Relaxed surfaces of La5Bi3 (P63/mcm)

Miller indices refer to the conventional cell with roughly a = 9.7 Å, c = 6.7 Å. A slab's termination, or an adsorbate's site, needn't be the most stable one. Unless it was free, the lattice is the bulk crystal's, which may come from another functional.

A (0001) slab (12 Bi and 20 La atoms, net moment 12.4 μB), relaxed in r2SCAN+rVV10:
32
Lattice="9.6883 0 0 -4.8441 8.3903 0 0 0 29.0393" pbc="T T F"
La 4.844 2.797 7.886
Bi 5.898 0.041 9.377
Bi 1.93 3.262 9.377
Bi 6.704 5.088 9.377
La -1.19 2.103 9.65
La 3.618 6.308 9.65
La -2.428 8.37 9.65
La 0 5.594 10.92
La 4.844 2.797 11.204
La 7.235 0.013 12.838
La 1.238 2.119 12.838
La 6.06 6.259 12.838
Bi -1.835 3.265 12.851
Bi 2.934 5.169 12.851
Bi -1.099 8.346 12.851
La 4.844 2.797 14.48
La 0 5.594 14.559
Bi 5.943 0.044 16.188
La -1.216 2.131 16.202
Bi 1.91 3.221 16.188
Bi 6.679 5.125 16.188
La 3.606 6.272 16.202
La -2.391 8.378 16.202
La 0 5.594 17.836
La 4.844 2.797 18.119
La 7.272 0.021 19.39
La 1.226 2.083 19.39
La 6.035 6.287 19.39
Bi -1.86 3.303 19.662
Bi 2.914 5.128 19.662
Bi -1.054 8.35 19.662
La 0 5.594 21.153

A (0001) slab (12 Bi and 20 La atoms, net moment 12.4 μB), relaxed in r2SCAN+rVV10 with the first 16 atoms held:
32
Lattice="9.6883 0 0 -4.8441 8.3903 0 0 0 27.3644" pbc="T T F"
La 2.443 0 11.17
Bi 5.965 0 11.17
La -1.222 2.116 11.17
Bi 1.862 3.225 11.17
Bi -2.982 5.165 11.17
La 3.622 6.274 11.17
La 4.844 2.797 12.845
La 0 5.594 12.845
Bi 3.724 0 14.52
La 7.245 0 14.52
La 1.222 2.116 14.52
Bi -1.862 3.225 14.52
Bi 2.982 5.165 14.52
La -3.622 6.274 14.52
La 4.844 2.797 16.195
La 0 5.594 16.195
Bi 3.732 0 7.838
Bi -1.866 3.232 7.838
Bi 2.978 5.159 7.838
La 7.252 0 7.905
La 1.218 2.11 7.905
La -3.626 6.28 7.905
La 4.844 2.797 9.311
La 0 5.594 9.311
La 2.398 0 17.729
La -1.199 2.077 17.729
La 3.645 6.314 17.729
Bi 5.882 0 18.014
Bi 1.903 3.297 18.014
Bi -2.941 5.094 18.014
La 4.844 2.797 19.522
La 0 5.594 19.522

A (10-10) slab (12 Bi and 20 La atoms, net moment 4.1 μB), relaxed in r2SCAN+rVV10:
32
Lattice="6.6996 0 0 0 9.6883 0 0 0 30.4798" pbc="T T F"
Bi 1.675 2.896 7.804
Bi 5.025 6.792 7.804
La 0 0 8.263
La 3.35 0 8.263
La 5.025 3.65 8.791
La 1.675 6.038 8.791
Bi 5.025 1.159 11.003
Bi 1.675 8.53 11.003
La 1.675 2.42 11.061
La 5.025 7.268 11.061
La 5.025 3.621 13.176
La 1.675 6.067 13.176
La 0 0 13.815
La 3.35 0 13.815
Bi 1.675 2.988 14.285
Bi 5.025 6.7 14.285
Bi 5.025 1.856 16.195
Bi 1.675 7.833 16.195
La 0 4.844 16.665
La 3.35 4.844 16.665
La 1.675 1.223 17.304
La 5.025 8.465 17.304
La 5.025 2.424 19.419
La 1.675 7.264 19.419
Bi 1.675 3.685 19.477
Bi 5.025 6.003 19.477
La 1.675 1.194 21.689
La 5.025 8.494 21.689
La 0 4.844 22.217
La 3.35 4.844 22.217
Bi 5.025 1.948 22.676
Bi 1.675 7.74 22.676

A (10-12) slab (24 Bi and 40 La atoms, net moment 18.9 μB), relaxed in r2SCAN+rVV10:
64
Lattice="9.6883 0 0 0 18.0685 0 0 0 27.3645" pbc="T T F"
Bi 1.739 5.975 7.903
Bi 3.105 15.009 7.903
La 8.491 4.846 8.489
La 0.165 8.764 8.483
La 6.041 13.881 8.489
La 4.68 17.799 8.483
Bi 5.811 2.996 8.91
Bi 8.722 12.03 8.91
La 2.394 3.118 9.205
La 2.451 12.152 9.205
La 4.669 6.266 9.369
La 0.176 15.301 9.369
La 8.454 1.237 9.957
La 6.078 10.272 9.957
Bi 1.839 0.083 10.241
Bi 3.005 9.117 10.241
Bi 7.737 7.34 10.662
Bi 6.796 16.374 10.662
La 1.166 6.308 11.404
La 3.678 15.342 11.404
La 4.843 1.077 11.59
La 0.001 10.111 11.59
Bi 3.735 4.358 12.099
La 7.19 4.377 12.125
Bi 1.109 13.392 12.099
La 7.343 13.412 12.125
La 4.873 7.553 12.614
La 9.66 16.588 12.614
La 1.232 2.4 12.993
La 3.612 11.434 12.993
Bi 7.801 1.357 13.323
Bi 6.731 10.392 13.323
Bi 1.887 8.579 14.042
Bi 2.957 17.614 14.042
La 8.456 7.537 14.372
La 6.077 16.571 14.372
La 4.816 2.383 14.751
La 0.029 11.418 14.751
La 2.499 5.559 15.24
La 2.346 14.594 15.24
Bi 5.954 5.579 15.266
Bi 8.579 14.613 15.266
La 4.845 8.86 15.774
La -0.001 17.894 15.774
La 8.522 3.629 15.961
La 6.01 12.663 15.961
Bi 1.951 2.597 16.702
Bi 2.893 11.631 16.702
Bi 6.684 0.819 17.123
Bi 7.849 9.854 17.123
La 1.234 8.699 17.407
La 3.61 17.734 17.407
La 5.02 3.67 17.996
La 9.513 12.705 17.996
La 7.295 6.818 18.159
La 7.238 15.853 18.159
Bi 3.878 6.941 18.455
Bi 0.967 15.975 18.455
La 9.524 1.172 18.881
La 1.197 5.09 18.876
La 5.009 10.207 18.881
La 3.647 14.125 18.876
Bi 7.949 3.962 19.462
Bi 6.583 12.996 19.462

A (11-22) slab (24 Bi and 40 La atoms, net moment 23.2 μB), relaxed in r2SCAN+rVV10:
64
Lattice="11.7791 0 0 0 16.7805 0 0 0 25.3862" pbc="T T F"
Bi 7.847 0 7.965
La 1.987 2.163 8.197
Bi 7.124 5.153 8.221
Bi 7.124 11.627 8.221
La 1.987 14.617 8.197
La 9.518 2.802 8.449
La 9.518 13.978 8.449
La 3.747 5.473 8.473
La 3.747 11.308 8.473
Bi 0.377 5.086 8.766
La 0.774 8.39 8.778
La 6.835 8.39 8.769
Bi 0.377 11.695 8.766
Bi 11.566 0 9.275
La 5.768 2.106 9.265
La 5.768 14.675 9.265
Bi 3.812 8.39 10.313
La 9.625 6.197 10.587
La 9.625 10.583 10.587
Bi 3.258 3.259 11.069
Bi 3.258 13.522 11.069
La 8.655 0 11.344
La 11.593 2.795 11.303
La 5.718 5.631 11.303
La 5.718 11.15 11.303
La 11.593 13.985 11.303
La 2.757 0 11.413
Bi 8.193 3.223 11.622
Bi 8.193 13.557 11.622
La 1.784 6.278 11.948
La 1.784 10.502 11.948
Bi 7.633 8.39 12.075
Bi 11.593 0 13.311
La 5.664 2.112 13.438
La 5.664 14.668 13.438
Bi 11.033 5.167 13.765
Bi 11.033 11.614 13.765
La 4.691 8.39 13.973
La 10.572 8.39 14.043
La 1.729 2.759 14.083
La 7.634 5.595 14.083
La 7.634 11.185 14.083
La 1.729 14.021 14.083
Bi 4.189 5.131 14.317
Bi 4.189 11.649 14.317
La 9.601 2.193 14.799
La 9.601 14.588 14.799
Bi 3.635 0 15.073
La 1.68 6.285 16.121
Bi 7.661 8.39 16.111
La 1.68 10.496 16.121
La 0.613 0 16.618
La 6.673 0 16.608
Bi 7.07 3.304 16.62
Bi 7.07 13.476 16.62
La 3.701 2.917 16.913
La 9.709 5.588 16.937
La 9.709 11.192 16.937
La 3.701 13.863 16.913
Bi 0.324 3.237 17.165
La 5.461 6.227 17.19
La 5.461 10.554 17.19
Bi 0.324 13.544 17.165
Bi 11.379 8.39 17.421
